Relaxed structures: R-3m KBiS2(10-14) on Fm-3m SrS(100)

1 cell of KBiS2(10-14) on 2 of SrS(100), with [1-210] along [011]; the film is strained by +3.7% and −2.6% in the plane and +0.1% along its normal. The learned potential PET-MAD placed the film on the substrate, for up to three pairs of terminations. DFT then relaxed up to 6 Å on each side of the interface, with the rest of the substrate held and the rest of the film rigid, and the same atoms of each slab alone.

The interface (7 Bi, 7 K, 26 S and 12 Sr atoms), relaxed in r2SCAN+rVV10:
52
Lattice="4.2603 0 0 0 8.5205 0 0 0 50.4" pbc="T T F"
S 0.004 0.003 7.14
S 0.004 4.264 7.14
Sr 2.134 2.133 7.186
Sr 2.134 6.393 7.186
Sr 0.005 0.004 10.128
S 2.133 2.134 10.143
Sr 0.005 4.264 10.128
S 2.133 6.395 10.143
S 0 0 13.15
Sr 2.13 2.13 13.15
S 0 4.26 13.15
Sr 2.13 6.39 13.15
Sr 0 0 16.163
S 2.13 2.13 16.163
Sr 0 4.26 16.163
S 2.13 6.39 16.163
S 4.258 0.015 19.168
Sr 2.128 2.132 19.164
S 4.258 4.245 19.187
Sr 2.128 6.387 19.162
S 2.127 6.386 22.121
S 2.126 2.143 22.239
Sr 4.257 4.299 22.205
Sr 4.257 8.488 22.168
S 0 0.225 25.118
Bi 2.116 2.058 25.148
K 2.131 6.389 25.231
S 0.001 4.041 25.255
S 2.124 2.11 27.981
Bi 4.254 4.002 28.126
K 4.255 8.275 28.173
S 2.125 5.919 28.319
S 4.255 3.924 30.973
K 2.124 1.584 31.122
Bi 2.123 5.842 31.12
S 4.255 7.761 31.269
S 2.124 5.801 33.965
K 4.254 3.461 34.114
Bi 4.253 7.719 34.112
S 2.124 1.118 34.261
S 4.255 7.678 36.958
Bi 2.123 1.076 37.105
K 2.124 5.338 37.106
S 4.255 2.995 37.253
S 2.128 1 39.996
K 4.26 7.204 40.093
Bi 4.255 2.833 40.224
S 2.13 4.857 40.345
S 4.248 2.832 42.892
Bi 2.142 4.92 42.947
S 4.252 6.672 43.143
K 2.123 0.523 43.253

The strained slab of R-3m KBiS2(10-14) alone (7 Bi, 7 K and 14 S atoms), relaxed in r2SCAN+rVV10:
28
Lattice="4.2603 0 0 0 8.5205 0 0 0 32" pbc="T T F"
K 2.183 6.41 6.878
S 0.03 0.252 6.99
Bi 1.936 2.041 7.192
S 0.063 4.106 7.246
S 2.103 2.097 9.797
Bi 4.253 4.112 9.934
K 4.245 8.273 10.039
S 2.12 5.946 10.135
S 4.252 3.951 12.874
K 2.121 1.611 13.023
Bi 2.12 5.869 13.021
S 4.252 7.788 13.17
S 2.121 5.828 15.867
K 4.251 3.488 16.015
Bi 4.25 7.746 16.014
S 2.121 1.145 16.162
S 4.252 7.705 18.859
Bi 2.12 1.103 19.006
K 2.121 5.365 19.007
S 4.252 3.022 19.154
S 2.125 1.027 21.897
K 4.256 7.231 21.994
Bi 4.252 2.86 22.125
S 2.127 4.884 22.247
S 4.245 2.859 24.793
Bi 2.139 4.947 24.848
S 4.249 6.699 25.044
K 2.12 0.55 25.154
